Relaxed point defects in LuPaO4 (I41/amd)

Each is one defect in a periodic cell, named by the atoms that it adds and removes. Nearby atoms may have rearranged, and its site needn't be the most stable one. Unless it was free, the lattice is the bulk crystal's, which may come from another functional.

One interstitial He atom (HeLu10O40Pa10), relaxed in r2SCAN with the lattice free:
61
Lattice="-7.979 2.6605 5.3314 7.979 -2.6605 5.3314 2.6593 7.9805 5.3314" pbc="T T T"
O 1.344 0.042 2.658
O -1.328 2.629 2.68
O 1.326 2.631 2.675
Pa 0.001 1.342 4.007
Lu 2.661 3.986 4.005
O 1.308 0.008 5.348
O 4.026 -0.006 5.338
O 6.621 -0.003 5.341
O -6.617 2.653 5.333
O -4.02 2.652 5.341
O -1.295 2.662 5.338
O 1.296 2.661 5.337
O 4.018 2.654 5.341
O -1.299 5.32 5.341
O 1.299 5.319 5.333
Lu 2.66 6.646 6.641
Pa 5.324 -1.334 6.674
Lu -2.655 1.324 6.669
Lu 2.658 1.322 6.67
Pa -5.319 3.983 6.674
Pa 0 3.989 6.674
Pa 5.316 3.985 6.674
Lu -2.664 6.648 6.669
O 1.329 -0.04 8.006
O 3.99 -0.038 8.005
O -3.983 2.688 8.009
O -1.327 2.688 8.005
O 1.334 2.681 8.006
O 3.988 2.682 8.011
O 6.649 2.689 8.005
O -3.992 5.284 8.005
O -1.336 5.284 8.009
O 1.316 5.269 7.99
O 4.003 5.269 7.989
O 6.656 5.286 8.006
O -1.337 8.006 8.006
O 1.317 8.023 7.989
Lu 0 1.326 9.336
Lu 5.32 1.326 9.339
Pa -2.659 3.986 9.338
Pa 2.659 3.97 9.339
Pa 7.978 3.986 9.336
Lu -0.024 6.647 9.339
He 2.66 6.646 9.268
Lu 5.343 6.645 9.339
Pa -2.659 9.307 9.336
O 3.956 2.65 10.669
O 1.364 2.651 10.668
O -1.366 5.318 10.67
O 1.352 5.304 10.68
O 3.967 5.302 10.679
O 6.685 5.318 10.67
O 9.28 5.315 10.664
O -3.961 7.977 10.664
O -1.366 7.974 10.67
O 1.352 7.99 10.679
Lu 0.003 3.99 12.001
Pa 2.66 6.646 12.01
O 3.985 5.35 13.336
O 1.331 5.352 13.337
O 1.334 7.943 13.336
